Relaxed structures from a DFT study of the (10-13)[1-210] symmetric tilt grain boundary in hcp Ru

They can include metastable forms and reference structures, such as a clean host or a free molecule. Learned potentials proposed many of the starting structures, and made any amorphous part.

One form of the boundary (Ru44), relaxed in r2SCAN:
{"group": "Cmcm", "cell": {"a": 2.704, "b": 16.435, "c": 26.949}, "sites": [["Ru", "4c", 0, 0.3049, 0.75], ["Ru", "4c", 0, 0.4657, 0.25], ["Ru", "8f", 0, 0.047, 0.5645], ["Ru", "8f", 0, 0.0627, 0.6638], ["Ru", "8f", 0, 0.0836, 0.2006], ["Ru", "8f", 0, 0.1821, 0.0712], ["Ru", "8f", 0, 0.1958, 0.5261], ["Ru", "8f", 0, 0.2913, 0.6528], ["Ru", "8f", 0, 0.315, 0.2034], ["Ru", "8f", 0, 0.3316, 0.1075], ["Ru", "8f", 0, 0.4258, 0.5189], ["Ru", "8f", 0, 0.44, 0.6174]]}

The boundary's supercell (Ru132), relaxed in r2SCAN:
132
Lattice="8.1123 0 0 4.0562 8.2173 0 0 0 26.9493" pbc="T T T"
Ru 3.381 2.73 0.577
Ru 6.086 2.729 0.577
Ru 8.789 2.729 0.577
Ru 4.735 7.147 0.658
Ru 7.439 7.148 0.658
Ru 10.143 7.147 0.659
Ru 2.028 0.902 1.913
Ru 4.731 0.902 1.913
Ru 7.436 0.902 1.914
Ru 4.732 4.658 1.913
Ru 7.436 4.658 1.914
Ru 10.14 4.658 1.914
Ru 3.379 2.729 3.249
Ru 6.083 2.729 3.249
Ru 8.787 2.728 3.249
Ru 4.73 7.147 3.167
Ru 7.434 7.147 3.167
Ru 10.138 7.147 3.167
Ru 3.377 5.138 4.232
Ru 6.081 5.138 4.232
Ru 8.785 5.137 4.232
Ru 2.025 0.674 4.532
Ru 4.729 0.674 4.532
Ru 7.434 0.674 4.532
Ru 2.025 3.121 5.489
Ru 4.729 3.121 5.489
Ru 7.433 3.122 5.489
Ru 4.729 6.868 5.755
Ru 7.433 6.868 5.755
Ru 10.137 6.868 5.755
Ru 0.673 1.115 6.73
Ru 3.377 1.114 6.73
Ru 6.081 1.114 6.73
Ru 3.377 4.878 6.917
Ru 6.081 4.878 6.917
Ru 8.785 4.878 6.917
Ru 6.081 7.328 7.944
Ru 8.785 7.328 7.944
Ru 11.489 7.328 7.944
Ru 2.025 2.884 8.144
Ru 4.729 2.884 8.144
Ru 7.433 2.884 8.144
Ru 4.729 5.332 9.157
Ru 7.433 5.332 9.157
Ru 10.137 5.332 9.157
Ru 0.673 0.888 9.356
Ru 3.377 0.888 9.357
Ru 6.081 0.888 9.357
Ru 3.377 3.338 10.384
Ru 6.081 3.338 10.384
Ru 8.785 3.338 10.383
Ru 6.081 7.102 10.57
Ru 8.785 7.102 10.57
Ru 11.489 7.102 10.57
Ru 2.025 1.348 11.546
Ru 4.729 1.348 11.546
Ru 7.433 1.348 11.547
Ru 4.73 5.095 11.812
Ru 7.434 5.095 11.812
Ru 10.138 5.095 11.812
Ru 4.729 7.542 12.769
Ru 7.433 7.542 12.769
Ru 10.137 7.542 12.769
Ru 3.377 3.079 13.069
Ru 6.081 3.079 13.069
Ru 8.785 3.079 13.069
Ru 2.025 1.07 14.134
Ru 4.73 1.07 14.133
Ru 7.434 1.07 14.133
Ru 3.379 5.488 14.052
Ru 6.083 5.488 14.052
Ru 8.787 5.488 14.052
Ru 2.029 3.559 15.388
Ru 4.732 3.559 15.388
Ru 7.437 3.559 15.388
Ru 4.733 7.315 15.388
Ru 7.437 7.316 15.388
Ru 10.14 7.316 15.388
Ru 2.03 1.071 16.642
Ru 4.735 1.071 16.642
Ru 7.438 1.07 16.642
Ru 3.382 5.489 16.724
Ru 6.086 5.489 16.724
Ru 8.79 5.489 16.724
Ru 3.383 3.08 17.707
Ru 6.087 3.08 17.706
Ru 8.791 3.08 17.707
Ru 4.735 7.543 18.007
Ru 7.439 7.544 18.006
Ru 10.143 7.543 18.007
Ru 4.735 5.096 18.964
Ru 7.439 5.096 18.964
Ru 10.143 5.096 18.963
Ru 2.031 1.35 19.229
Ru 4.735 1.35 19.229
Ru 7.44 1.349 19.229
Ru 6.088 7.103 20.205
Ru 8.792 7.103 20.204
Ru 11.496 7.103 20.205
Ru 3.383 3.34 20.392
Ru 6.088 3.34 20.392
Ru 8.792 3.34 20.392
Ru 0.68 0.889 21.419
Ru 3.384 0.889 21.418
Ru 6.088 0.89 21.418
Ru 4.735 5.333 21.618
Ru 7.44 5.333 21.618
Ru 10.144 5.333 21.618
Ru 2.032 2.885 22.632
Ru 4.736 2.885 22.631
Ru 7.439 2.885 22.632
Ru 6.087 7.329 22.831
Ru 8.792 7.329 22.831
Ru 11.495 7.329 22.831
Ru 3.384 4.879 23.858
Ru 6.088 4.879 23.858
Ru 8.792 4.879 23.858
Ru 0.679 1.116 24.045
Ru 3.383 1.116 24.045
Ru 6.087 1.116 24.045
Ru 4.736 6.869 25.021
Ru 7.44 6.869 25.021
Ru 10.144 6.869 25.021
Ru 2.031 3.122 25.287
Ru 4.735 3.122 25.287
Ru 7.439 3.123 25.286
Ru 2.031 0.675 26.243
Ru 4.735 0.675 26.244
Ru 7.439 0.675 26.244
Ru 3.383 5.139 26.543
Ru 6.087 5.138 26.544
Ru 8.792 5.139 26.544

The cleaved cell (Ru44), relaxed in r2SCAN:
44
Lattice="2.7041 0 0 -1.3521 8.2173 0 0 0 39.9493" pbc="T T F"
Ru 2.029 0.897 7.21
Ru -0.675 4.677 7.421
Ru -0.675 7.177 8.241
Ru 0.677 2.722 8.429
Ru 0.677 5.125 9.509
Ru 2.029 0.652 9.702
Ru 2.029 3.12 10.71
Ru -0.675 6.898 10.904
Ru 0.677 1.117 11.92
Ru 0.677 4.875 12.12
Ru 0.677 7.313 13.118
Ru 2.029 2.89 13.344
Ru -0.675 5.34 14.364
Ru 0.677 0.891 14.548
Ru 0.677 3.337 15.581
Ru 0.677 7.104 15.758
Ru 2.029 1.339 16.736
Ru -0.675 5.093 17.008
Ru -0.675 7.537 17.96
Ru 0.677 3.081 18.259
Ru 2.029 1.065 19.321
Ru 0.677 5.483 19.25
Ru 2.029 3.547 20.579
Ru -0.675 7.319 20.585
Ru 2.029 1.07 21.837
Ru 0.677 5.483 21.914
Ru 0.677 3.08 22.912
Ru -0.675 7.542 23.202
Ru -0.675 5.109 24.154
Ru 2.029 1.352 24.418
Ru 0.677 7.115 25.395
Ru 0.677 3.353 25.578
Ru 0.677 0.895 26.617
Ru -0.675 5.329 26.815
Ru 2.029 2.889 27.822
Ru 0.677 7.338 28.033
Ru 0.677 4.905 29.045
Ru 0.677 1.127 29.245
Ru -0.675 6.879 30.246
Ru 2.029 3.136 30.433
Ru 2.029 0.736 31.52
Ru 0.677 5.189 31.704
Ru 0.677 2.694 32.524
Ru -0.675 7.127 32.739

The cleaved cell (Ru44), relaxed in r2SCAN:
44
Lattice="2.7041 0 0 -1.3521 8.2173 0 0 0 39.9493" pbc="T T F"
Ru -0.675 4.63 6.703
Ru -0.675 7.099 7.697
Ru 0.677 2.741 7.862
Ru 0.677 5.146 8.775
Ru 2.029 0.7 8.93
Ru 2.029 3.117 10.022
Ru -0.675 6.904 10.227
Ru 0.677 1.133 11.21
Ru 0.677 4.897 11.416
Ru 0.677 7.331 12.431
Ru 2.029 2.884 12.633
Ru -0.675 5.337 13.657
Ru 0.677 0.9 13.845
Ru 0.677 3.35 14.887
Ru 0.677 7.11 15.062
Ru 2.029 1.345 16.033
Ru -0.675 5.102 16.31
Ru -0.675 7.542 17.261
Ru 0.677 3.084 17.56
Ru 2.029 1.068 18.626
Ru 0.677 5.485 18.554
Ru 2.029 3.548 19.879
Ru -0.675 7.317 19.883
Ru 2.029 1.073 21.136
Ru 0.677 5.486 21.22
Ru 0.677 3.079 22.215
Ru -0.675 7.545 22.502
Ru -0.675 5.107 23.459
Ru 2.029 1.349 23.719
Ru 0.677 7.114 24.703
Ru 0.677 3.351 24.883
Ru 0.677 0.894 25.916
Ru -0.675 5.335 26.119
Ru 2.029 2.9 27.108
Ru 0.677 7.334 27.34
Ru 0.677 4.895 28.364
Ru 0.677 1.118 28.54
Ru -0.675 6.882 29.56
Ru 2.029 3.142 29.74
Ru 2.029 0.707 30.783
Ru 0.677 5.145 30.985
Ru 0.677 2.657 31.934
Ru -0.675 7.182 32.111
Ru 2.029 0.884 33.247
